Relaxed structures from a DFT study of the C vacancy at the threading edge (a-type) dislocation in SiC (P63mc)

They can include metastable forms and reference structures, such as a clean host or a free molecule. Learned potentials proposed many of the starting structures, and made any amorphous part.

The defect in the dipole's cell (C239Si240), relaxed in r2SCAN:
479
Lattice="13.9724 -16.1839 0.0157 16.7774 16.1839 -0.0009 0 0 10.0766" pbc="T T T"
Si 10.414 -11.243 0.01
Si 8.991 -8.583 0.009
Si 7.481 -5.987 0.006
Si 3.011 -3.274 0.008
Si 8.903 -3.339 0.007
Si 24.586 -3.053 0.016
Si 26.51 -0.408 0.021
Si 29.601 -0.441 0.014
Si 4.047 2.116 0.009
Si 7.641 2.101 0.02
Si 25.462 2.307 0.014
Si 19.806 2.536 0.012
Si 22.561 2.51 0.036
Si 24.178 5.035 0.016
Si 18.181 5.108 0.008
Si 21.178 5.165 0.022
Si 16.619 7.724 0.004
Si 19.651 7.71 0.008
Si 22.721 7.663 0.009
Si 21.201 10.235 0.004
Si 18.175 10.336 0.004
Si 15.138 10.39 0.001
Si 16.816 13.042 0.003
Si 13.752 13.076 0.001
Si 4.811 -0.773 0.076
Si 7.117 -0.807 0.11
Si 23.371 -0.305 0.052
C 14.846 -13.961 1.901
C 10.424 -11.256 1.894
C 13.497 -11.268 1.898
C 16.628 -11.298 1.906
C 8.99 -8.609 1.888
C 12.037 -8.605 1.892
C 15.123 -8.567 1.897
C 18.235 -8.539 1.902
C 21.33 -8.52 1.905
C 7.478 -6.026 1.878
C 10.503 -5.972 1.886
C 13.533 -5.896 1.89
C 16.635 -5.793 1.891
C 19.763 -5.683 1.902
C 22.896 -5.725 1.904
C 5.96 -3.478 1.851
C 8.91 -3.378 1.882
C 3.028 -3.269 1.889
C 11.854 -3.226 1.891
C 14.887 -3.146 1.884
C 24.629 -3.077 1.908
C 18.05 -2.93 1.873
C 21.384 -2.852 1.895
C 7.31 -0.771 1.932
C 4.685 -0.679 1.927
C 1.844 -0.493 1.876
C 10.036 -0.55 1.883
C 12.966 -0.452 1.884
C 15.943 -0.359 1.872
C 26.559 -0.419 1.907
C 29.605 -0.446 1.9
C 23.516 -0.323 1.916
C 4.101 2.107 1.896
C 7.492 2.059 1.902
C 10.759 2.214 1.889
C 13.849 2.307 1.875
C 25.496 2.301 1.892
C 28.518 2.25 1.896
C 16.804 2.406 1.865
C 19.704 2.413 1.864
C 22.56 2.435 1.899
C 5.815 4.829 1.891
C 8.969 4.895 1.898
C 12.09 4.98 1.889
C 15.146 5.038 1.884
C 24.176 5 1.891
C 18.158 5.071 1.882
C 21.159 5.074 1.891
C 22.711 7.618 1.884
C 10.464 7.684 1.891
C 13.561 7.698 1.888
C 16.615 7.703 1.886
C 19.65 7.67 1.884
C 21.2 10.203 1.878
C 18.182 10.32 1.886
C 12.06 10.387 1.889
C 15.144 10.37 1.888
C 16.825 13.026 1.889
C 13.774 13.057 1.89
Si 13.213 -14.86 2.53
Si 11.92 -12.161 2.528
Si 15.019 -12.177 2.524
Si 10.498 -9.498 2.527
Si 13.569 -9.485 2.525
Si 16.674 -9.475 2.523
Si 19.788 -9.49 2.522
Si 8.997 -6.873 2.524
Si 5.942 -6.843 2.525
Si 12.033 -6.838 2.522
Si 15.106 -6.757 2.52
Si 18.223 -6.676 2.52
Si 21.328 -6.649 2.526
Si 4.452 -4.259 2.516
Si 7.454 -4.307 2.515
Si 10.425 -4.221 2.519
Si 13.417 -4.112 2.517
Si 16.526 -3.963 2.515
Si 26.143 -4.007 2.536
Si 22.962 -3.879 2.542
Si 19.753 -3.776 2.526
Si 5.985 -1.774 2.51
Si 8.735 -1.634 2.517
Si 3.198 -1.505 2.535
Si 11.571 -1.441 2.515
Si 14.553 -1.368 2.51
Si 24.936 -1.303 2.543
Si 28.019 -1.349 2.534
Si 17.649 -1.069 2.478
Si 5.694 0.989 2.473
Si 9.268 1.169 2.502
Si 2.369 1.258 2.506
Si 12.416 1.321 2.508
Si 15.419 1.408 2.507
Si 23.941 1.436 2.536
Si 26.929 1.351 2.533
Si 18.281 1.538 2.547
Si 4.206 3.926 2.5
Si 7.412 3.902 2.498
Si 10.58 4.022 2.508
Si 13.665 4.097 2.513
Si 25.644 4.062 2.529
Si 16.68 4.167 2.521
Si 19.666 4.192 2.532
Si 22.64 4.162 2.543
Si 8.923 6.736 2.513
Si 24.223 6.736 2.528
Si 12.028 6.785 2.516
Si 15.096 6.811 2.52
Si 18.132 6.817 2.525
Si 21.169 6.803 2.531
Si 19.667 9.398 2.524
Si 10.476 9.51 2.516
Si 13.588 9.484 2.519
Si 16.644 9.462 2.522
Si 15.264 12.143 2.521
Si 18.274 12.072 2.523
Si 17.072 14.802 2.518
Si 21.792 -0.983 2.612
Si 21.12 1.46 2.605
C 5.963 -1.864 4.327
C 13.257 -14.865 4.429
C 11.94 -12.17 4.424
C 15.036 -12.182 4.424
C 10.506 -9.507 4.418
C 13.578 -9.493 4.42
C 16.679 -9.482 4.425
C 19.791 -9.509 4.431
C 9.002 -6.883 4.408
C 5.943 -6.844 4.405
C 12.034 -6.849 4.414
C 15.101 -6.772 4.419
C 18.222 -6.696 4.426
C 21.33 -6.675 4.432
C 4.447 -4.286 4.389
C 7.458 -4.335 4.392
C 10.424 -4.246 4.403
C 13.401 -4.124 4.412
C 16.513 -3.999 4.414
C 26.167 -4.015 4.436
C 22.987 -3.949 4.449
C 19.747 -3.814 4.429
C 8.765 -1.709 4.399
C 3.24 -1.527 4.409
C 11.541 -1.467 4.409
C 14.54 -1.385 4.404
C 28.059 -1.359 4.429
C 24.959 -1.309 4.435
C 17.709 -1.217 4.373
C 21.847 -1.223 4.431
C 5.648 1.063 4.416
C 9.251 1.172 4.419
C 2.407 1.261 4.417
C 12.375 1.31 4.414
C 26.967 1.344 4.428
C 15.397 1.386 4.408
C 23.955 1.411 4.425
C 18.299 1.573 4.42
C 21.053 1.606 4.432
C 4.21 3.932 4.41
C 7.405 3.873 4.412
C 10.57 4.009 4.412
C 25.657 4.049 4.423
C 13.652 4.077 4.413
C 16.665 4.154 4.415
C 22.649 4.175 4.42
C 19.646 4.279 4.404
C 8.919 6.716 4.416
C 24.229 6.737 4.414
C 12.027 6.768 4.416
C 15.091 6.801 4.414
C 18.116 6.832 4.408
C 21.174 6.821 4.407
C 19.664 9.393 4.403
C 10.488 9.483 4.421
C 13.596 9.476 4.416
C 16.647 9.461 4.409
C 15.287 12.136 4.413
C 18.291 12.064 4.403
C 17.119 14.788 4.414
Si 14.874 -13.969 5.048
Si 10.435 -11.269 5.049
Si 13.509 -11.279 5.044
Si 16.633 -11.306 5.038
Si 8.994 -8.617 5.046
Si 12.04 -8.616 5.043
Si 15.122 -8.581 5.039
Si 18.236 -8.557 5.04
Si 21.331 -8.538 5.043
Si 7.479 -6.04 5.043
Si 10.498 -5.988 5.042
Si 13.524 -5.908 5.038
Si 16.622 -5.824 5.033
Si 22.915 -5.76 5.047
Si 19.77 -5.713 5.033
Si 5.956 -3.525 5.046
Si 8.901 -3.431 5.047
Si 3.051 -3.284 5.036
Si 11.828 -3.243 5.037
Si 14.865 -3.161 5.032
Si 18.036 -3.02 5.008
Si 21.443 -2.908 5.042
Si 4.797 -0.698 5.002
Si 12.914 -0.466 5.038
Si 15.943 -0.367 5.021
Si 23.453 -0.348 5.038
Si 19.042 -0.051 5.034
Si 7.485 2.016 5.036
Si 4.101 2.117 5.022
Si 10.738 2.208 5.034
Si 13.826 2.289 5.039
Si 19.712 2.566 5.041
Si 5.814 4.814 5.028
Si 8.961 4.87 5.024
Si 12.082 4.966 5.032
Si 15.134 5.031 5.041
Si 18.137 5.101 5.045
Si 21.172 5.097 5.04
Si 22.716 7.621 5.045
Si 10.468 7.665 5.032
Si 13.56 7.692 5.037
Si 16.609 7.71 5.04
Si 19.649 7.671 5.042
Si 21.199 10.192 5.042
Si 18.19 10.317 5.038
Si 12.071 10.382 5.037
Si 15.154 10.369 5.039
Si 16.855 13.02 5.038
Si 13.803 13.056 5.037
Si 24.647 -3.079 5.051
Si 7.281 -1.035 5.099
Si 9.968 -0.565 5.058
Si 1.917 -0.503 5.058
Si 29.656 -0.455 5.056
Si 26.589 -0.427 5.051
Si 28.544 2.238 5.051
Si 25.502 2.277 5.056
Si 16.788 2.399 5.058
Si 22.55 2.411 5.05
Si 24.185 4.995 5.051
C 14.865 -13.964 6.942
C 10.435 -11.252 6.935
C 13.503 -11.267 6.935
C 16.626 -11.299 6.934
C 9.001 -8.588 6.927
C 12.039 -8.597 6.93
C 15.117 -8.575 6.933
C 18.235 -8.562 6.939
C 21.332 -8.538 6.943
C 7.483 -6.007 6.918
C 10.494 -5.952 6.924
C 13.523 -5.893 6.928
C 16.618 -5.829 6.931
C 19.757 -5.726 6.938
C 22.885 -5.733 6.95
C 5.955 -3.503 6.907
C 8.873 -3.356 6.913
C 3.043 -3.282 6.906
C 11.818 -3.22 6.921
C 14.865 -3.157 6.922
C 18.014 -3.049 6.916
C 5.136 -0.784 6.875
C 6.776 -0.81 6.887
C 9.809 -0.551 6.936
C 2.039 -0.508 6.94
C 12.876 -0.464 6.923
C 29.682 -0.451 6.944
C 15.926 -0.406 6.908
C 26.603 -0.422 6.941
C 18.961 -0.298 6.891
C 23.55 -0.341 6.927
C 4.105 2.119 6.926
C 7.579 2.092 6.934
C 10.788 2.23 6.93
C 28.54 2.247 6.939
C 13.868 2.297 6.928
C 25.512 2.296 6.942
C 16.857 2.366 6.941
C 22.619 2.532 6.919
C 19.728 2.581 6.919
C 5.827 4.806 6.929
C 8.989 4.906 6.921
C 12.103 4.987 6.925
C 15.158 5.034 6.928
C 24.199 5.042 6.931
C 18.151 5.114 6.924
C 21.175 5.16 6.912
C 10.468 7.686 6.928
C 13.565 7.705 6.928
C 16.612 7.723 6.924
C 19.645 7.701 6.918
C 22.72 7.658 6.921
C 21.197 10.216 6.915
C 18.184 10.333 6.919
C 12.058 10.397 6.931
C 15.149 10.383 6.926
C 16.851 13.031 6.922
C 13.784 13.065 6.927
C 24.605 -3.066 6.95
C 21.323 -2.875 6.956
Si 18.141 -4.867 7.546
Si 4.582 -2.493 7.547
Si 16.337 -2.192 7.538
Si 19.537 -2.064 7.507
Si 14.296 0.519 7.548
Si 17.316 0.595 7.533
Si 20.133 0.9 7.531
Si 16.519 -13.104 7.569
Si 13.354 -13.047 7.569
Si 11.985 -10.37 7.566
Si 15.08 -10.381 7.563
Si 18.226 -10.419 7.563
Si 8.956 -10.324 7.571
Si 7.485 -7.723 7.566
Si 10.517 -7.709 7.565
Si 13.565 -7.686 7.561
Si 16.663 -7.655 7.558
Si 19.777 -7.595 7.56
Si 22.877 -7.579 7.568
Si 5.956 -5.188 7.565
Si 8.961 -5.103 7.567
Si 11.966 -5.006 7.559
Si 15.025 -4.956 7.554
Si 24.493 -4.862 7.569
Si 21.32 -4.763 7.565
Si 7.344 -2.551 7.569
Si 10.247 -2.333 7.56
Si 13.258 -2.254 7.551
Si 26.259 -2.193 7.571
Si 23.084 -2.081 7.573
Si 3.759 0.343 7.566
Si 8.089 0.338 7.583
Si 0.563 0.447 7.561
Si 11.233 0.454 7.562
Si 25.16 0.53 7.574
Si 28.21 0.477 7.573
Si 22.341 0.838 7.576
Si 5.834 2.934 7.567
Si 9.117 3.097 7.554
Si 12.268 3.197 7.555
Si 27.067 3.167 7.571
Si 15.309 3.261 7.564
Si 24.12 3.311 7.576
Si 18.245 3.389 7.573
Si 21.191 3.469 7.571
Si 7.384 5.785 7.55
Si 10.514 5.867 7.552
Si 13.608 5.921 7.557
Si 22.709 5.944 7.57
Si 16.638 5.974 7.563
Si 19.656 5.986 7.567
Si 21.187 8.503 7.563
Si 12.02 8.6 7.556
Si 15.097 8.613 7.559
Si 18.143 8.59 7.56
Si 19.73 11.156 7.558
Si 13.637 11.287 7.557
Si 16.706 11.262 7.558
Si 18.426 13.901 7.557
Si 15.384 13.959 7.556
C 7.484 -7.709 9.447
C 5.96 -5.157 9.436
C 8.977 -5.086 9.449
C 4.525 -2.478 9.43
C 7.402 -2.509 9.433
C 10.297 -2.308 9.45
C 13.306 -2.235 9.449
C 16.377 -2.173 9.444
C 3.572 0.372 9.435
C 8.287 0.377 9.439
C 11.343 0.476 9.444
C 14.388 0.536 9.439
C 17.447 0.594 9.446
C 15.353 3.274 9.445
C 18.292 3.375 9.44
C 21.189 3.497 9.442
C 16.654 5.972 9.449
C 19.66 5.996 9.446
C 22.708 5.955 9.448
C 21.191 8.514 9.445
C 18.14 8.594 9.449
C 19.716 11.162 9.448
C 18.377 13.913 9.448
C 14.44 -15.723 9.461
C 16.491 -13.093 9.472
C 13.319 -13.035 9.464
C 11.972 -10.36 9.459
C 15.07 -10.371 9.465
C 18.226 -10.416 9.47
C 8.943 -10.32 9.454
C 10.517 -7.701 9.453
C 13.565 -7.674 9.458
C 16.665 -7.644 9.462
C 19.776 -7.581 9.469
C 22.877 -7.572 9.472
C 11.981 -4.988 9.454
C 15.039 -4.942 9.453
C 24.482 -4.857 9.47
C 18.149 -4.85 9.456
C 21.318 -4.757 9.473
C 26.216 -2.187 9.471
C 19.569 -2.065 9.456
C 23.038 -2.085 9.477
C 25.039 0.545 9.468
C 28.132 0.488 9.465
C 22.043 0.83 9.467
C 20.439 0.86 9.476
C 5.839 2.895 9.465
C 9.15 3.114 9.462
C 12.309 3.213 9.451
C 27.032 3.181 9.458
C 24.084 3.308 9.451
C 7.385 5.788 9.458
C 10.526 5.878 9.456
C 13.623 5.929 9.451
C 12.019 8.607 9.454
C 15.097 8.617 9.452
C 13.621 11.293 9.453
C 16.691 11.27 9.452
C 15.339 13.967 9.451
Si 19.133 -0.285 9.925
Si 14.815 -13.958 10.087
Si 13.482 -11.26 10.085
Si 16.61 -11.292 10.085
Si 12.032 -8.59 10.082
Si 15.113 -8.567 10.08
Si 18.234 -8.553 10.08
Si 21.332 -8.525 10.084
Si 10.501 -5.945 10.081
Si 13.531 -5.882 10.076
Si 16.627 -5.816 10.072
Si 19.759 -5.717 10.081
Si 22.887 -5.724 10.085
Si 5.955 -3.439 10.065
Si 11.85 -3.201 10.079
Si 14.893 -3.141 10.068
Si 18.029 -3.032 10.06
Si 21.349 -2.895 10.086
Si 1.909 -0.496 10.07
Si 9.947 -0.526 10.08
Si 12.957 -0.445 10.073
Si 15.994 -0.387 10.065
Si 10.839 2.244 10.075
Si 13.917 2.314 10.068
Si 28.49 2.254 10.088
Si 16.916 2.388 10.071
Si 5.826 4.808 10.068
Si 9.003 4.921 10.075
Si 12.121 5.001 10.073
Si 15.178 5.048 10.076
Si 10.473 7.697 10.072
Si 13.569 7.715 10.075
Si 12.049 10.407 10.073

The defect in the dipole's cell (C239Si240), relaxed in r2SCAN:
479
Lattice="13.9724 -16.1839 0.0157 16.7774 16.1839 -0.0009 0 0 10.0766" pbc="T T T"
Si 7.482 -5.984 0.007
Si 3.01 -3.278 0.006
Si 8.898 -3.333 0.01
Si 11.845 -3.197 0.01
Si 14.888 -3.14 0.009
Si 9.938 -0.52 0.008
Si 12.948 -0.44 0.009
Si 16.004 -0.377 0.017
Si 23.372 -0.295 0.021
Si 4.056 2.114 0.009
Si 7.647 2.105 0.023
Si 10.843 2.249 0.004
Si 19.823 2.541 0.026
Si 22.561 2.505 0.025
Si 24.183 5.038 0.009
Si 18.189 5.104 0.013
Si 21.187 5.169 0.02
Si 16.623 7.72 0.004
Si 19.655 7.709 0.008
Si 22.726 7.668 0.007
Si 21.202 10.234 0.004
Si 18.176 10.334 0.002
Si 4.804 -0.776 0.077
Si 7.107 -0.802 0.112
Si 19.129 -0.248 0.107
C 14.859 -13.963 1.895
C 10.436 -11.251 1.886
C 13.503 -11.272 1.894
C 16.635 -11.304 1.905
C 8.993 -8.607 1.885
C 12.038 -8.605 1.891
C 15.118 -8.583 1.898
C 18.236 -8.548 1.903
C 21.332 -8.518 1.906
C 7.479 -6.02 1.878
C 10.497 -5.968 1.888
C 13.525 -5.904 1.895
C 16.612 -5.836 1.898
C 19.762 -5.692 1.905
C 22.893 -5.715 1.899
C 5.955 -3.48 1.85
C 8.899 -3.366 1.886
C 3.024 -3.273 1.887
C 11.841 -3.225 1.898
C 14.871 -3.165 1.9
C 24.638 -3.076 1.892
C 17.999 -3.045 1.908
C 21.398 -2.83 1.92
C 7.283 -0.755 1.94
C 4.673 -0.687 1.926
C 1.845 -0.495 1.872
C 10.016 -0.541 1.887
C 12.941 -0.453 1.893
C 15.924 -0.394 1.9
C 26.589 -0.412 1.883
C 29.617 -0.444 1.89
C 23.58 -0.321 1.889
C 18.847 -0.14 1.915
C 4.117 2.099 1.894
C 7.506 2.064 1.905
C 10.767 2.222 1.895
C 13.866 2.303 1.888
C 25.526 2.31 1.869
C 28.536 2.253 1.885
C 16.835 2.402 1.873
C 22.575 2.425 1.897
C 19.772 2.496 1.889
C 5.822 4.828 1.891
C 8.974 4.9 1.9
C 12.097 4.984 1.893
C 15.154 5.038 1.887
C 24.185 5.001 1.884
C 18.171 5.076 1.887
C 21.184 5.101 1.889
C 22.72 7.629 1.882
C 10.465 7.691 1.89
C 13.564 7.7 1.887
C 16.618 7.703 1.886
C 19.655 7.673 1.884
C 21.2 10.203 1.877
C 18.181 10.319 1.884
C 12.062 10.389 1.882
C 15.145 10.37 1.884
C 16.826 13.026 1.885
C 13.778 13.059 1.882
Si 13.23 -14.859 2.52
Si 11.929 -12.159 2.52
Si 15.026 -12.179 2.52
Si 10.5 -9.494 2.523
Si 13.567 -9.491 2.524
Si 16.673 -9.483 2.523
Si 19.79 -9.493 2.522
Si 8.995 -6.871 2.524
Si 5.945 -6.837 2.524
Si 12.026 -6.838 2.524
Si 15.091 -6.78 2.524
Si 18.212 -6.691 2.521
Si 21.324 -6.649 2.52
Si 4.449 -4.262 2.516
Si 7.45 -4.304 2.517
Si 10.413 -4.215 2.523
Si 13.401 -4.118 2.525
Si 16.497 -4.026 2.525
Si 26.15 -4.009 2.522
Si 22.961 -3.867 2.51
Si 19.716 -3.792 2.522
Si 5.97 -1.781 2.511
Si 8.715 -1.619 2.522
Si 3.193 -1.512 2.532
Si 11.551 -1.437 2.523
Si 14.523 -1.373 2.52
Si 24.988 -1.303 2.497
Si 28.04 -1.348 2.517
Si 17.605 -1.248 2.523
Si 5.729 0.967 2.469
Si 9.281 1.183 2.506
Si 2.384 1.254 2.502
Si 12.427 1.324 2.516
Si 15.458 1.39 2.517
Si 26.952 1.359 2.514
Si 18.371 1.527 2.503
Si 23.977 1.457 2.5
Si 4.216 3.919 2.498
Si 7.421 3.904 2.499
Si 10.589 4.027 2.511
Si 13.677 4.093 2.517
Si 25.658 4.073 2.515
Si 16.694 4.154 2.517
Si 19.697 4.218 2.535
Si 22.647 4.164 2.534
Si 8.927 6.739 2.512
Si 24.226 6.739 2.524
Si 12.033 6.787 2.515
Si 15.101 6.807 2.52
Si 18.137 6.815 2.525
Si 21.182 6.816 2.529
Si 19.668 9.397 2.524
Si 10.477 9.517 2.508
Si 13.591 9.483 2.514
Si 16.646 9.458 2.52
Si 15.268 12.14 2.514
Si 18.273 12.068 2.521
Si 17.079 14.801 2.512
Si 21.878 -0.907 2.637
Si 21.129 1.443 2.644
C 5.954 -1.869 4.329
C 13.272 -14.864 4.421
C 11.949 -12.166 4.416
C 15.043 -12.183 4.42
C 10.509 -9.501 4.414
C 13.576 -9.497 4.419
C 16.678 -9.488 4.426
C 19.792 -9.508 4.431
C 8.998 -6.882 4.408
C 5.943 -6.843 4.405
C 12.026 -6.85 4.416
C 15.088 -6.787 4.424
C 18.21 -6.706 4.43
C 21.324 -6.666 4.431
C 4.443 -4.289 4.389
C 7.452 -4.334 4.393
C 10.41 -4.242 4.407
C 13.381 -4.133 4.42
C 16.48 -4.034 4.43
C 26.163 -4.01 4.425
C 22.967 -3.894 4.43
C 19.704 -3.826 4.433
C 8.747 -1.699 4.402
C 3.236 -1.533 4.406
C 11.515 -1.465 4.417
C 14.486 -1.396 4.417
C 28.078 -1.359 4.414
C 17.564 -1.276 4.418
C 25.007 -1.312 4.394
C 5.663 1.054 4.415
C 9.252 1.181 4.424
C 2.417 1.258 4.413
C 12.371 1.313 4.422
C 15.393 1.38 4.422
C 26.988 1.353 4.412
C 24.007 1.469 4.393
C 18.283 1.602 4.406
C 4.218 3.928 4.409
C 7.41 3.876 4.414
C 10.572 4.015 4.416
C 13.653 4.081 4.418
C 25.674 4.069 4.41
C 16.664 4.162 4.415
C 22.657 4.176 4.412
C 19.665 4.256 4.412
C 8.92 6.722 4.416
C 24.231 6.739 4.41
C 12.024 6.778 4.416
C 15.09 6.805 4.414
C 18.122 6.824 4.409
C 21.178 6.82 4.407
C 19.664 9.39 4.402
C 10.478 9.506 4.415
C 13.593 9.481 4.412
C 16.648 9.458 4.408
C 15.288 12.134 4.407
C 18.289 12.06 4.4
C 17.125 14.785 4.407
C 21.089 1.542 4.473
Si 14.887 -13.969 5.043
Si 10.447 -11.257 5.042
Si 13.516 -11.279 5.041
Si 16.64 -11.311 5.037
Si 8.995 -8.614 5.044
Si 12.04 -8.613 5.043
Si 15.118 -8.589 5.042
Si 18.234 -8.567 5.043
Si 21.331 -8.541 5.044
Si 7.476 -6.039 5.044
Si 10.492 -5.985 5.044
Si 13.514 -5.912 5.044
Si 16.601 -5.841 5.046
Si 22.902 -5.752 5.046
Si 19.75 -5.743 5.043
Si 5.951 -3.527 5.047
Si 8.89 -3.424 5.05
Si 3.049 -3.289 5.035
Si 11.813 -3.241 5.044
Si 14.837 -3.168 5.045
Si 24.662 -3.065 5.046
Si 4.79 -0.704 5.001
Si 12.887 -0.466 5.05
Si 29.672 -0.451 5.049
Si 26.636 -0.409 5.04
Si 23.642 -0.24 4.991
Si 18.773 -0.038 5.04
Si 7.495 2.019 5.037
Si 4.114 2.112 5.019
Si 10.742 2.213 5.04
Si 28.566 2.246 5.041
Si 13.827 2.288 5.046
Si 25.545 2.315 5.043
Si 22.558 2.419 5.045
Si 5.821 4.812 5.028
Si 8.966 4.872 5.026
Si 12.086 4.969 5.035
Si 15.138 5.033 5.042
Si 24.189 4.999 5.044
Si 18.149 5.086 5.047
Si 21.176 5.094 5.041
Si 22.717 7.622 5.044
Si 10.466 7.672 5.031
Si 13.563 7.695 5.037
Si 16.614 7.703 5.04
Si 19.651 7.667 5.042
Si 21.197 10.189 5.042
Si 18.19 10.313 5.037
Si 12.072 10.388 5.032
Si 15.156 10.367 5.035
Si 16.857 13.018 5.034
Si 13.81 13.057 5.028
Si 21.365 -3.052 5.057
Si 17.962 -3.033 5.055
Si 7.263 -1.024 5.1
Si 9.952 -0.56 5.065
Si 1.921 -0.505 5.055
Si 15.874 -0.382 5.051
Si 16.782 2.412 5.06
Si 19.724 2.526 5.056
C 14.873 -13.964 6.937
C 13.508 -11.267 6.931
C 16.631 -11.301 6.933
C 10.442 -11.246 6.928
C 9.003 -8.585 6.925
C 12.04 -8.595 6.93
C 15.116 -8.581 6.935
C 18.234 -8.565 6.941
C 21.332 -8.533 6.943
C 7.483 -6.005 6.918
C 10.491 -5.949 6.926
C 13.518 -5.895 6.934
C 16.61 -5.839 6.941
C 19.749 -5.725 6.941
C 22.879 -5.716 6.944
C 5.952 -3.502 6.909
C 8.866 -3.352 6.916
C 3.041 -3.285 6.904
C 11.808 -3.217 6.928
C 14.851 -3.159 6.935
C 17.991 -3.059 6.946
C 24.608 -3.056 6.936
C 21.307 -2.823 6.924
C 5.131 -0.785 6.875
C 6.768 -0.808 6.89
C 2.041 -0.509 6.936
C 9.796 -0.545 6.942
C 12.856 -0.46 6.935
C 15.89 -0.403 6.933
C 26.61 -0.416 6.924
C 29.688 -0.45 6.935
C 18.917 -0.293 6.886
C 23.532 -0.336 6.859
C 4.112 2.118 6.923
C 7.581 2.095 6.935
C 10.786 2.236 6.935
C 13.863 2.301 6.936
C 25.524 2.309 6.925
C 28.55 2.251 6.929
C 16.851 2.373 6.942
C 22.629 2.533 6.908
C 19.731 2.574 6.924
C 5.83 4.807 6.93
C 8.99 4.91 6.922
C 12.103 4.993 6.928
C 15.158 5.037 6.93
C 24.206 5.044 6.924
C 18.156 5.111 6.927
C 21.182 5.158 6.912
C 10.467 7.695 6.926
C 13.565 7.709 6.927
C 16.614 7.722 6.924
C 19.648 7.7 6.918
C 22.723 7.66 6.92
C 21.197 10.215 6.915
C 18.184 10.331 6.917
C 12.056 10.403 6.925
C 15.149 10.384 6.922
C 16.852 13.03 6.917
C 13.787 13.068 6.917
Si 4.578 -2.496 7.546
Si 23.084 -2.069 7.544
Si 25.172 0.551 7.547
Si 22.312 0.84 7.544
Si 15.389 13.961 7.549
Si 16.528 -13.105 7.566
Si 13.365 -13.044 7.563
Si 11.992 -10.366 7.563
Si 15.085 -10.384 7.562
Si 18.229 -10.422 7.564
Si 8.961 -10.321 7.566
Si 7.486 -7.72 7.565
Si 10.518 -7.706 7.565
Si 13.565 -7.686 7.563
Si 16.659 -7.661 7.564
Si 19.774 -7.6 7.566
Si 22.876 -7.577 7.568
Si 5.955 -5.187 7.565
Si 8.958 -5.099 7.569
Si 11.962 -5.003 7.564
Si 15.016 -4.957 7.564
Si 18.124 -4.871 7.565
Si 24.496 -4.855 7.562
Si 21.308 -4.767 7.567
Si 7.338 -2.547 7.571
Si 10.239 -2.328 7.566
Si 13.246 -2.25 7.564
Si 16.313 -2.185 7.567
Si 26.268 -2.187 7.56
Si 19.478 -2.032 7.559
Si 3.76 0.342 7.565
Si 8.082 0.34 7.586
Si 0.57 0.449 7.556
Si 11.223 0.458 7.57
Si 14.279 0.522 7.571
Si 28.223 0.486 7.563
Si 17.276 0.609 7.574
Si 20.1 0.891 7.569
Si 5.841 2.933 7.567
Si 9.12 3.099 7.558
Si 12.27 3.2 7.562
Si 27.081 3.177 7.562
Si 15.31 3.262 7.572
Si 24.121 3.316 7.569
Si 18.249 3.382 7.581
Si 21.19 3.464 7.569
Si 7.387 5.784 7.551
Si 10.517 5.871 7.553
Si 13.612 5.922 7.559
Si 22.712 5.945 7.568
Si 16.643 5.97 7.565
Si 19.66 5.982 7.568
Si 21.189 8.502 7.563
Si 12.023 8.603 7.553
Si 15.101 8.611 7.558
Si 18.145 8.586 7.56
Si 19.73 11.153 7.557
Si 13.641 11.288 7.551
Si 16.709 11.26 7.555
Si 18.428 13.9 7.554
C 8.95 -10.317 9.449
C 7.489 -7.704 9.445
C 5.96 -5.156 9.436
C 4.521 -2.48 9.429
C 7.396 -2.504 9.437
C 3.571 0.372 9.433
C 8.277 0.381 9.443
C 25.047 0.55 9.439
C 17.426 0.615 9.448
C 22.043 0.83 9.444
C 27.046 3.186 9.445
C 24.091 3.31 9.444
C 18.3 3.377 9.449
C 21.202 3.505 9.436
C 19.666 5.998 9.446
C 22.718 5.962 9.444
C 21.195 8.515 9.444
C 18.142 8.594 9.448
C 19.716 11.161 9.446
C 13.623 11.295 9.447
C 16.692 11.27 9.448
C 18.377 13.913 9.445
C 15.341 13.969 9.444
C 14.445 -15.722 9.455
C 16.499 -13.095 9.469
C 13.329 -13.035 9.457
C 11.979 -10.359 9.455
C 15.075 -10.376 9.463
C 18.23 -10.419 9.471
C 10.519 -7.698 9.453
C 13.567 -7.676 9.46
C 16.664 -7.654 9.465
C 19.775 -7.581 9.471
C 22.875 -7.563 9.47
C 8.975 -5.08 9.451
C 11.978 -4.986 9.459
C 15.035 -4.945 9.462
C 18.14 -4.861 9.466
C 24.482 -4.85 9.46
C 21.311 -4.738 9.474
C 10.291 -2.303 9.455
C 13.299 -2.234 9.461
C 16.372 -2.175 9.468
C 26.221 -2.183 9.458
C 23.037 -2.075 9.451
C 19.561 -2.044 9.484
C 11.331 0.481 9.451
C 14.373 0.538 9.458
C 28.142 0.492 9.451
C 20.404 0.866 9.453
C 5.844 2.896 9.465
C 9.152 3.119 9.465
C 12.31 3.218 9.458
C 15.354 3.278 9.451
C 7.388 5.792 9.458
C 10.527 5.885 9.458
C 13.625 5.933 9.453
C 16.658 5.972 9.451
C 12.021 8.612 9.451
C 15.1 8.618 9.45
Si 14.825 -13.958 10.082
Si 13.488 -11.26 10.081
Si 16.615 -11.295 10.084
Si 10.422 -11.237 10.079
Si 8.993 -8.58 10.083
Si 12.034 -8.588 10.081
Si 15.111 -8.573 10.081
Si 18.232 -8.558 10.082
Si 21.332 -8.524 10.084
Si 10.499 -5.942 10.083
Si 13.527 -5.882 10.082
Si 16.618 -5.827 10.08
Si 19.748 -5.717 10.082
Si 22.883 -5.713 10.076
Si 5.952 -3.439 10.065
Si 18.026 -3.035 10.086
Si 24.585 -3.045 10.071
Si 21.316 -2.851 10.085
Si 1.912 -0.497 10.066
Si 26.523 -0.401 10.073
Si 29.61 -0.439 10.081
Si 13.925 2.314 10.08
Si 25.475 2.317 10.068
Si 28.502 2.259 10.077
Si 16.922 2.38 10.078
Si 5.83 4.807 10.068
Si 9.007 4.924 10.076
Si 12.126 5.004 10.077
Si 15.183 5.045 10.079
Si 10.475 7.702 10.07
Si 13.573 7.715 10.074
Si 12.052 10.409 10.066
Si 15.141 10.388 10.073
Si 16.818 13.041 10.075
Si 13.757 13.077 10.068
